Relaxed structures from a DFT study of a regular O atom near the interface of amorphous Al2O3 on amorphous InGaZnO4

They can include metastable forms and reference structures, such as a clean host or a free molecule. Learned potentials proposed many of the starting structures, and made any amorphous part.

A reaction's end (Al52Ga20HIn20O158Zn20, charge +1), relaxed in HSE06:
271
Lattice="11 0 0 0 11 0 0 0 25.6374" pbc="T T T"
O 7.593 9.445 0.197
O 0.261 9.897 0.215
Ga 8.321 3.722 0.285
In 2.592 3.943 0.499
Zn 6.938 0.209 0.683
Zn 3.584 0.525 0.715
O 5.703 7.168 0.653
Ga 5.689 5.28 1.078
O 8.986 5.306 1.051
In 3.583 7.503 1.073
O 1.385 7.692 1.11
In 9.404 9.041 1.065
O 5.82 3.2 1.17
In 10.961 6.105 1.162
O 3.838 5.386 1.28
O 3.042 2.196 1.637
O 9.093 2.664 1.6
Zn 10.998 2.865 1.604
O 3.335 9.775 1.579
O 0.398 0.935 1.728
Zn 1.46 9.614 1.836
O 0.93 4.445 2.178
O 5.773 0.271 2.294
O 9.654 7.5 2.517
O 8.794 10.555 2.455
Ga 5.805 2.087 2.57
O 6.383 5.541 2.856
Zn 8.434 5.766 2.916
Ga 10.361 0.269 3.081
O 4.292 7.678 3.078
Ga 2.838 2.008 3.441
Zn 8.856 2.839 3.514
O 0.393 9.696 3.479
In 4.261 9.854 3.472
O 1.069 6.692 3.684
O 7.176 2.012 3.788
O 4.598 2.642 3.883
Zn 4.999 4.656 3.988
Ga 1.356 4.852 3.967
Ga 10.744 7.942 3.952
O 2.885 0.322 4.1
In 7.379 10.893 4.137
O 9.298 4.537 4.25
Zn 2.884 7.093 4.279
In 6.015 7.314 4.291
O 1.632 2.989 4.369
O 6.029 9.372 4.389
O 10.113 1.438 4.47
O 3.213 5.159 4.565
O 7.89 6.894 5.013
Zn 1.599 10.162 5.031
O 2.965 8.816 5.122
Ga 5.675 2.39 5.521
O 6.173 4.181 5.52
O 8.752 10.061 5.491
Zn 0.125 2.96 5.683
O 10.626 8.102 5.739
O 6.55 0.862 5.929
O 0.857 4.913 5.883
In 8.245 4.997 5.949
O 5.043 6.835 6.121
In 2.779 4.04 6.39
In 9.767 0.538 6.474
O 4.115 2.318 6.594
In 8.651 8.224 6.571
Zn 0.278 6.54 6.731
O 0.82 10.74 6.721
In 3.863 8.299 6.936
O 9.715 2.598 7.016
Zn 2.715 0.942 7.137
O 1.477 2.543 7.201
O 4.136 10.397 7.299
Zn 5.631 5.404 7.388
O 9.391 6.304 7.367
O 1.73 7.705 7.612
In 6.36 10.818 7.668
O 7.421 4.441 7.778
O 7.054 8.816 7.803
Ga 0.819 9.318 7.923
O 3.991 4.499 8.005
O 8.433 0.423 8.131
In 8.08 2.558 8.485
O 6.079 1.889 8.643
Ga 4.412 2.723 8.562
O 10.128 9.063 8.641
In 0.245 3.025 8.834
Zn 8.545 5.516 9.007
O 4.193 8.335 9.031
O 3.331 1.176 9.134
Ga 3.881 10.231 9.193
O 5.916 6.122 9.28
O 1.969 9.782 9.357
O 10.967 1.103 9.574
O 9.422 3.785 9.617
Zn 2.259 7.617 9.581
In 6.293 8.148 9.642
O 5.698 10.386 9.781
O 1.692 3.909 10.003
In 9.366 10.916 9.954
Ga 9.986 7.907 10.139
Zn 1.665 0.513 10.18
O 8.328 7.059 10.223
O 4.532 3.445 10.373
Ga 4.704 5.304 10.374
O 0.494 6.942 10.395
Zn 6.136 1.239 10.548
O 8.087 1.481 10.582
O 3.219 6.443 10.774
Ga 2.881 3.028 11.181
O 9.751 9.38 11.297
In 1.24 5.356 11.585
O 2.181 1.44 11.745
In 9.171 2.843 11.704
O 3.378 9.385 11.87
O 5.446 5.949 12.032
Zn 7.542 6.27 11.967
Ga 4.224 7.537 11.993
O 5.888 8.503 11.959
O 5.27 1.228 12.244
O 10.929 3.733 12.161
O 8.129 4.52 12.411
Zn 4.996 10.345 12.424
O 2.857 4.272 12.504
O 10.149 1.169 12.835
Ga 0.972 1.32 13.113
Ga 9.792 8.924 13.084
O 8.295 7.752 13.206
Zn 4.362 4.91 13.44
O 0.547 8.278 13.431
Ga 2.28 9.136 13.35
O 3.268 7.374 13.528
Ga 5.947 2.051 13.7
O 0.632 5.592 13.666
O 7.797 2.206 13.82
Ga 6.689 8.445 13.762
Al 10.993 4.002 13.905
O 1.516 10.776 13.946
O 5.878 3.852 14.03
Al 7.762 4.071 14.076
O 6.256 10.194 14.083
O 1.012 2.648 14.361
O 9.477 9.941 14.56
Al 0.666 6.975 14.653
In 9.306 1.068 14.803
O 9.484 3.882 14.855
O 7.475 5.584 15.056
O 3.092 9.244 15.128
O 5.755 7.623 15.23
Al 3.653 7.524 15.335
O 5.331 1.46 15.384
O 4.144 5.715 15.358
O 10.205 7.234 15.586
Al 1.931 10.451 15.681
Al 6.201 10.943 15.679
Al 5.841 5.7 15.841
O 1.984 6.778 15.762
O 3.08 3.417 15.868
Al 9.823 8.97 15.997
Al 1.398 2.555 16.12
Al 2.504 5.073 16.124
Al 8.652 6.489 16.065
O 7.843 0.307 16.239
O 2.229 1.021 16.317
O 10.531 1.891 16.443
Al 4.611 2.77 16.419
O 0.712 4.282 16.418
O 8.207 8.248 16.378
O 0.433 9.674 16.391
Al 9.845 3.59 16.685
O 5.757 4.109 16.791
O 5.542 9.772 16.808
Al 6.52 8.23 16.934
O 8.086 2.811 17.238
O 8.933 5.15 17.218
O 3.971 7.698 17.291
O 6.66 6.405 17.374
Al 7.295 4.321 17.629
O 2.709 10.181 17.701
Al 7.926 1.16 17.785
Al 4.186 9.343 17.839
O 4.306 1.922 17.927
O 2.607 5.249 17.885
Al 2.645 1.066 18.142
O 1.538 2.548 18.124
Al 0.955 9.581 18.094
Al 2.752 6.914 18.336
O 10.295 3.502 18.541
Al 1.125 4.351 18.462
O 1.386 7.968 18.597
O 6.51 0.547 18.665
Al 10.897 1.813 18.704
O 6.745 8.509 18.72
O 10.208 9.103 18.654
O 9.337 0.831 18.795
O 0.849 0.194 18.867
O 0.105 5.771 18.873
Al 7.21 6.795 19.147
Al 9.463 5.054 19.224
O 7.463 4.745 19.338
Al 10.694 7.444 19.305
O 8.941 6.836 19.369
Al 5.128 1.521 19.464
O 4.55 9.375 19.628
Al 9.5 10.326 19.701
Al 6.396 9.98 19.779
O 3.336 0.892 19.895
O 3.473 6.791 19.947
O 1.879 4.303 20.27
O 5.975 2.815 20.447
O 5.959 6.407 20.355
O 0.482 1.9 20.529
O 8.005 10.165 20.531
Al 1.008 0.191 20.689
Al 4.847 7.78 20.729
Al 6.159 4.639 20.77
O 5.576 0.366 20.884
O 9.782 4.705 20.956
Al 2.959 5.498 21.012
O 0.119 7.479 21.034
O 2.084 9.803 20.951
Al 3.791 10.492 20.951
O 10.462 10.424 21.157
Al 1.38 3.08 21.398
O 6.175 8.803 21.455
O 4.378 4.592 21.61
Al 6.584 1.682 21.797
Al 0.075 5.764 21.81
Al 1.691 8.153 21.79
O 3.622 8.232 22.018
O 1.844 6.269 22.149
Al 7.564 9.599 22.135
O 8.253 2.327 22.214
O 7.186 4.846 22.297
Al 8.861 4.173 22.377
O 2.729 2.469 22.468
O 1.048 0.519 22.602
O 0.491 3.946 22.623
H 0.385 1.194 22.804
O 3.9 10.937 22.767
Al 4.17 3.408 22.905
Al 10.489 10.064 22.895
O 7.017 0.098 23.02
O 9.013 8.977 22.977
O 5.622 2.416 23.121
O 9.821 5.884 23.115
O 0.768 8.853 23.283
Al 2.604 0.926 23.37
O 5.021 6.403 23.623
Al 4.153 7.878 23.638
Al 6.568 5.716 23.718
Al 5.382 10.801 23.746
Al 8.652 1.669 23.826
Al 9.263 7.376 23.792
O 10 0.491 24.053
O 9.305 3.5 24.161
O 7.575 7.104 24.212
O 5.382 9.094 24.235
Al 0.089 3.911 24.304
O 4.045 3.441 24.671
O 2.833 8.033 24.761
O 2.176 0.532 24.977
Al 5.718 2.634 25.021
Al 1.048 8.372 25.02
O 6.689 4.562 25.097
O 5.195 0.798 25.204
O 7.51 1.921 25.175
O 0.995 5.082 25.226
O 10.27 7.647 25.222
Al 6.564 8.186 25.2
O 0.529 2.51 25.282
Al 0.472 0.709 25.528

A reaction's end (Al52Ga20HIn20O158Zn20, charge +1), relaxed in HSE06:
271
Lattice="11 0 0 0 11 0 0 0 25.6374" pbc="T T T"
Ga 8.349 3.702 0.182
O 7.63 9.498 0.228
Al 0.922 0.701 0.279
O 0.37 9.976 0.303
Zn 6.866 0.232 0.59
In 2.689 3.968 0.555
O 5.767 7.209 0.654
Zn 3.816 0.444 0.771
O 9.014 5.288 0.99
O 1.407 7.605 1.046
Ga 5.754 5.308 1.083
In 10.968 6.063 1.08
In 3.664 7.533 1.068
In 9.427 9.065 1.139
O 5.805 3.214 1.161
O 3.897 5.431 1.3
O 3.024 2.164 1.587
O 9.048 2.659 1.568
Zn 10.927 2.881 1.631
O 3.341 9.684 1.613
O 0.6 1.034 1.992
Zn 1.507 9.379 1.95
O 5.528 0.317 2.061
O 0.916 4.431 2.194
Ga 5.796 2.063 2.541
O 9.713 7.456 2.528
O 8.938 10.497 2.62
O 6.442 5.546 2.861
Zn 8.479 5.699 2.852
O 4.409 7.681 3.108
Ga 10.492 0.253 3.229
Ga 2.848 1.955 3.402
Zn 8.81 2.777 3.503
In 4.384 9.854 3.47
O 0.469 9.632 3.553
O 1.175 6.689 3.7
O 7.151 1.859 3.755
O 4.613 2.621 3.865
Zn 5.05 4.651 4.006
Ga 1.375 4.827 3.97
Ga 10.789 7.858 3.991
O 2.967 0.281 4.098
O 9.242 4.493 4.218
Zn 2.998 7.064 4.312
In 6.141 7.359 4.304
O 6.231 9.44 4.276
O 1.688 2.944 4.373
In 7.669 10.905 4.431
O 10.051 1.466 4.5
O 3.243 5.122 4.56
Zn 1.719 10.09 5.046
O 7.975 6.941 5.1
O 3.115 8.788 5.165
Ga 5.702 2.322 5.509
O 6.216 4.111 5.505
Zn 0.093 2.779 5.645
O 0.817 4.802 5.841
O 10.72 8.022 5.774
In 8.258 5.002 5.942
O 8.948 10.123 5.857
O 6.668 0.887 6.068
O 5.138 6.787 6.101
In 2.762 3.918 6.309
O 4.121 2.221 6.551
Zn 0.335 6.427 6.733
In 8.777 8.194 6.728
O 0.999 10.64 6.771
In 3.99 8.232 6.983
In 9.956 0.395 7.13
Zn 2.76 0.833 7.114
O 9.731 2.5 7.146
O 1.469 2.455 7.177
Zn 5.635 5.329 7.382
O 9.454 6.212 7.388
O 4.247 10.321 7.372
O 1.857 7.542 7.6
O 7.438 4.425 7.777
O 7.048 8.775 7.836
In 6.412 10.802 7.804
O 3.965 4.433 7.932
Ga 0.925 9.13 7.864
O 8.382 0.37 8.535
In 8.039 2.558 8.544
Ga 4.36 2.679 8.513
O 10.201 8.893 8.48
O 6.034 1.889 8.653
In 0.228 3.032 8.78
Zn 8.55 5.518 9.013
O 3.31 1.126 9.092
O 4.242 8.26 9.091
O 10.89 0.977 9.31
O 5.918 6.046 9.291
O 1.991 9.681 9.344
Ga 3.893 10.151 9.257
O 9.444 3.822 9.646
Zn 2.265 7.518 9.59
In 6.326 8.087 9.661
O 5.654 10.393 9.932
Zn 1.61 0.476 9.991
O 1.611 3.91 10.012
Ga 9.991 7.957 10.1
O 8.328 7.082 10.215
O 4.47 3.398 10.353
Ga 4.698 5.252 10.386
O 0.471 6.945 10.417
In 9.339 0.236 10.518
Zn 5.995 1.377 10.567
O 7.921 1.771 10.707
O 3.196 6.359 10.794
Ga 2.813 3.012 11.157
O 9.732 9.373 11.311
O 2.063 1.406 11.584
In 1.186 5.345 11.628
In 9.129 3.099 11.709
O 3.418 9.325 11.808
O 5.405 5.893 12.047
Zn 7.499 6.383 11.985
Ga 4.222 7.481 11.987
O 5.926 8.412 11.986
O 5.186 1.219 12.275
O 10.929 3.716 12.305
Zn 5.065 10.303 12.284
O 10.07 1.03 12.477
O 2.794 4.19 12.539
O 8.072 4.661 12.478
Ga 0.871 1.258 12.944
Ga 9.8 8.935 13.122
O 8.304 7.783 13.267
Ga 2.294 9.116 13.279
Zn 4.321 4.847 13.44
O 0.542 8.291 13.421
O 3.234 7.361 13.508
Ga 5.952 2.018 13.689
O 0.596 5.631 13.666
O 7.814 2.215 13.783
Ga 6.685 8.455 13.807
O 1.51 10.762 13.816
O 5.856 3.814 14.044
Al 0.029 4.027 14.1
Al 7.708 4.1 14.104
O 6.269 10.211 14.059
O 0.774 2.411 14.332
O 9.509 9.996 14.595
Al 0.642 7.014 14.66
In 9.297 1.098 14.783
O 9.395 3.879 14.873
O 7.419 5.611 15.077
O 3.09 9.261 15.073
O 5.706 7.63 15.235
O 4.099 5.711 15.333
Al 3.62 7.533 15.313
O 5.319 1.462 15.37
O 10.194 7.279 15.614
Al 1.907 10.47 15.554
Al 6.179 10.946 15.662
O 3.03 3.403 15.761
O 1.961 6.801 15.765
Al 5.785 5.735 15.851
O 0.655 4.269 16.023
Al 8.634 6.521 16.033
Al 1.353 2.526 16.051
Al 2.434 5.06 16.056
Al 9.815 9.014 16.093
O 7.815 0.35 16.215
O 2.184 1.005 16.267
O 8.157 8.271 16.332
O 0.474 9.693 16.321
Al 4.574 2.795 16.353
O 10.465 1.903 16.487
Al 9.76 3.604 16.68
O 5.701 4.139 16.788
O 5.522 9.775 16.788
Al 6.493 8.241 16.93
O 8.905 5.195 17.211
O 8.033 2.87 17.254
O 3.941 7.694 17.279
O 6.612 6.421 17.391
Al 7.239 4.391 17.63
O 2.724 10.203 17.695
Al 7.876 1.204 17.754
O 2.496 5.22 17.83
Al 4.173 9.34 17.822
O 4.237 1.952 17.851
O 1.504 2.599 18.026
Al 0.989 9.617 18.022
Al 2.596 1.07 18.089
Al 2.696 6.897 18.289
O 10.148 9.114 18.435
O 10.303 3.546 18.496
O 1.351 7.987 18.53
O 6.454 0.589 18.617
Al 10.861 1.814 18.619
Al 1.131 4.325 18.622
O 9.293 0.851 18.739
O 6.732 8.543 18.705
O 0.839 0.223 18.798
O 0.106 5.777 18.868
Al 7.2 6.834 19.146
Al 9.442 5.093 19.21
Al 10.691 7.47 19.241
O 7.446 4.813 19.341
O 8.938 6.884 19.338
Al 5.055 1.566 19.376
O 4.544 9.403 19.612
Al 9.472 10.313 19.571
O 3.316 0.932 19.84
Al 6.371 10.028 19.755
O 3.422 6.781 19.912
O 5.862 2.926 20.315
O 1.87 4.259 20.317
O 5.928 6.47 20.346
O 0.45 1.913 20.44
O 7.996 10.189 20.459
Al 0.975 0.208 20.688
Al 4.811 7.823 20.709
O 5.567 0.452 20.843
Al 6.111 4.718 20.769
O 2.079 9.782 20.838
O 9.762 4.733 20.937
Al 3.739 10.53 20.89
Al 2.924 5.51 21.025
O 0.129 7.501 20.964
O 10.467 10.328 20.981
Al 1.302 3.015 21.446
O 6.152 8.879 21.447
Al 6.469 1.845 21.626
O 4.343 4.63 21.638
Al 1.683 8.163 21.742
Al 0.042 5.804 21.803
O 3.6 8.217 22.002
O 8.123 2.4 22.096
O 1.805 6.279 22.145
Al 7.604 9.619 22.073
O 7.159 4.906 22.28
Al 8.842 4.225 22.376
O 2.672 2.44 22.495
O 0.978 0.418 22.564
O 0.435 3.948 22.622
Al 10.599 10.138 22.736
O 3.864 10.931 22.688
Al 4.099 3.407 22.898
O 9.058 9.038 22.903
O 7.055 0.126 23.01
O 5.58 2.446 23.047
O 9.791 5.99 23.063
Al 2.47 0.83 23.308
O 0.766 8.83 23.256
Al 8.252 1.478 23.601
O 5.04 6.473 23.643
Al 4.166 7.938 23.626
Al 5.353 10.841 23.64
Al 6.583 5.779 23.719
O 9.715 0.473 23.771
Al 9.291 7.478 23.765
H 10.4 1.102 24.084
O 9.265 3.572 24.101
O 7.599 7.179 24.194
O 5.403 9.157 24.221
Al 0.056 3.686 24.284
O 4.061 3.511 24.658
O 2.864 8.105 24.766
O 2.394 0.53 25.011
Al 5.697 2.689 24.993
Al 1.075 8.433 25.003
O 5.231 0.842 25.083
O 7.465 1.968 25.109
O 6.692 4.602 25.087
O 0.292 2.173 25.188
O 10.277 7.742 25.231
Al 6.594 8.248 25.188
O 0.969 4.804 25.266
